Relaxed structures: P-1 HfZrO4(001) [baddeleyite (001)] on I4/mmm Ca2ZnN2(001)

1 cell of HfZrO4(001) on 2 of Ca2ZnN2(001), with [010] along [1-10]; the film is strained by −1.5% and −3.0% in the plane and +2.1% along its normal. The learned potential PET-MAD placed the film on the substrate, for up to three pairs of terminations. DFT then relaxed up to 6 Å on each side of the interface, with the rest of the substrate held and the rest of the film rigid, and the same atoms of each slab alone.

The strained slab of P-1 HfZrO4(001) [baddeleyite (001)] alone (8 Hf, 32 O and 8 Zr atoms), relaxed in r2SCAN+rVV10:
48
Lattice="3.5633 3.5633 0 -3.5633 3.5633 0 0 0 34.56" pbc="T T F"
O 0.32 1.875 6.859
O 0.517 5.269 7.145
Zr -3.284 3.655 7.748
Hf 0.364 3.502 8.054
O -1.542 3.704 8.601
O 2.241 3.177 8.958
O 0.154 1.674 9.472
O 0.386 4.651 9.952
Hf -1.581 4.995 10.395
Zr 2.198 4.788 10.798
O -1.685 3.183 11.218
O 2.56 2.905 11.755
O 0.475 1.534 12.088
O 1.217 4.821 12.748
Zr -2.788 3.225 13.064
Hf 1.019 2.971 13.502
O -0.933 3.424 13.824
O -0.679 6.205 14.495
O 0.694 1.193 14.733
O 0.947 3.975 15.402
Hf -1.004 4.43 15.724
Zr 2.802 4.177 16.163
O -1.202 2.581 16.481
O -0.42 5.85 17.159
O -2.525 4.521 17.401
O 1.825 4.228 18.08
Zr -2.18 2.632 18.396
Hf 1.627 2.378 18.834
O -0.325 2.831 19.156
O -0.071 5.613 19.826
O -2.261 4.164 20.064
O 1.556 3.382 20.734
Hf -0.395 3.838 21.056
Zr 3.41 3.585 21.495
O -0.594 1.988 21.813
O 0.148 5.277 22.47
O -1.934 3.902 22.803
O 2.302 3.625 23.335
Zr -1.573 2.022 23.765
Hf -1.358 5.378 24.161
O 0.236 2.137 24.623
O 0.467 5.123 25.083
O -1.617 3.621 25.599
O 2.166 3.102 25.953
Hf 0.26 3.302 26.506
Zr 0.346 6.72 26.805
O 0.126 1.532 27.43
O 0.307 4.938 27.703

The interface (16 Ca, 8 Hf, 16 N, 32 O, 8 Zn and 8 Zr atoms), relaxed in r2SCAN+rVV10:
88
Lattice="3.5633 3.5633 0 -3.5633 3.5633 0 0 0 60.48" pbc="T T F"
Ca 0.001 0.002 7.526
Ca 0.001 3.565 7.526
N -1.784 1.784 7.767
N 1.78 1.784 7.767
Zn -1.78 1.784 9.594
Zn 1.783 1.784 9.594
N -1.779 1.78 11.414
N -1.779 5.343 11.414
Ca -3.563 3.562 11.616
Ca 0 3.562 11.616
Ca -1.782 1.782 13.783
Ca 1.782 1.782 13.783
N 0 0 13.996
N 0 3.563 13.996
Zn 0 0 15.822
Zn 0 3.563 15.822
N 0 0 17.648
N 0 3.563 17.648
Ca -1.782 1.782 17.861
Ca 1.782 1.782 17.861
Ca 0 0 20.048
Ca 0 3.563 20.048
N -1.782 1.782 20.261
N 1.782 1.782 20.261
Zn -1.782 1.782 22.087
Zn 1.782 1.782 22.087
N -1.782 1.782 23.913
N 1.782 1.782 23.913
Ca 0 0 24.126
Ca 0 3.563 24.126
Ca 1.776 1.791 26.332
Ca 1.782 5.343 26.34
N 0.006 3.557 26.361
N 0.001 0.001 26.791
Zn -0.054 3.603 28.165
Zn -3.54 3.575 28.621
N -0.113 3.663 29.926
Ca 1.709 1.839 30.36
N 0.04 0.056 30.535
Ca 1.736 5.312 30.483
O 1.532 3.124 32.173
O -1.713 2.68 32.522
Hf -0.088 6.913 32.758
Zr 0 3.215 33.434
O -0.355 5.173 33.69
O 0.358 1.224 34.164
O 1.735 3.481 34.766
O -1.054 3.194 35.297
Zr -1.501 5.191 35.623
Hf -1.296 1.371 36.081
O 0.326 5.351 36.429
O 0.59 1.041 37.016
O 1.976 3.149 37.351
O -1.345 2.383 37.989
Hf 0.268 6.402 38.312
Zr 0.51 2.586 38.75
O 0.07 4.553 39.068
O -2.712 4.259 39.746
O 2.31 2.929 39.989
O -0.467 2.637 40.667
Zr -0.909 4.604 40.983
Hf -0.665 0.787 41.421
O 0.947 4.803 41.743
O -2.363 4.021 42.413
O -0.989 6.136 42.652
O -0.736 1.79 43.321
Hf 0.876 5.809 43.643
Zr 1.118 1.993 44.082
O 0.678 3.96 44.4
O -2.103 3.666 45.078
O -0.645 5.9 45.32
O 0.141 2.044 45.998
Zr -0.3 4.011 46.315
Hf -0.057 0.194 46.753
O 1.555 4.211 47.075
O -1.767 3.469 47.72
O -0.354 5.566 48.055
O -0.112 1.333 48.576
Hf 1.506 5.214 49.011
Zr -1.864 5.005 49.411
O 1.394 3.419 49.881
O -1.626 3.163 50.332
O -0.087 5.25 50.863
O 0.403 1.475 51.207
Zr 0.234 3.376 51.809
Hf -3.193 3.288 52.029
O 2.029 3.472 52.704
O -1.439 3.305 52.96

The strained slab of P-1 HfZrO4(001) [baddeleyite (001)] alone (8 Hf, 32 O and 8 Zr atoms), relaxed in r2SCAN+rVV10:
48
Lattice="3.5633 3.5633 0 -3.5633 3.5633 0 0 0 34.56" pbc="T T F"
O 1.646 3.301 6.851
O -1.819 3.116 7.129
Hf -0.172 6.882 7.786
Zr -0.023 3.233 8.005
O -0.196 5.136 8.603
O 0.313 1.357 8.945
O 1.847 3.452 9.474
O -1.169 3.188 9.946
Zr -1.499 5.167 10.397
Hf -1.305 1.395 10.809
O 0.316 5.281 11.23
O 0.561 1.034 11.759
O 1.968 3.136 12.09
O -1.351 2.392 12.739
Hf 0.261 6.411 13.061
Zr 0.503 2.594 13.5
O 0.063 4.561 13.818
O -2.718 4.267 14.496
O 2.303 2.938 14.738
O -0.473 2.645 15.416
Zr -0.915 4.613 15.733
Hf -0.671 0.795 16.171
O 0.94 4.812 16.492
O -2.37 4.03 17.163
O 2.567 2.581 17.401
O -0.743 1.799 18.07
Hf 0.869 5.818 18.393
Zr 1.111 2.002 18.832
O 0.671 3.968 19.149
O -2.11 3.675 19.828
O -0.652 5.908 20.07
O 0.135 2.053 20.748
Zr -0.307 4.02 21.064
Hf -0.063 0.203 21.502
O 1.548 4.219 21.824
O -1.773 3.477 22.469
O -0.36 5.575 22.805
O -0.119 1.342 23.325
Hf 1.499 5.222 23.761
Zr -1.87 5.014 24.161
O 1.387 3.428 24.63
O -1.633 3.172 25.082
O -0.094 5.258 25.612
O 0.396 1.483 25.957
Zr 0.227 3.385 26.558
Hf -3.2 3.296 26.779
O 2.022 3.48 27.453
O -1.445 3.313 27.71
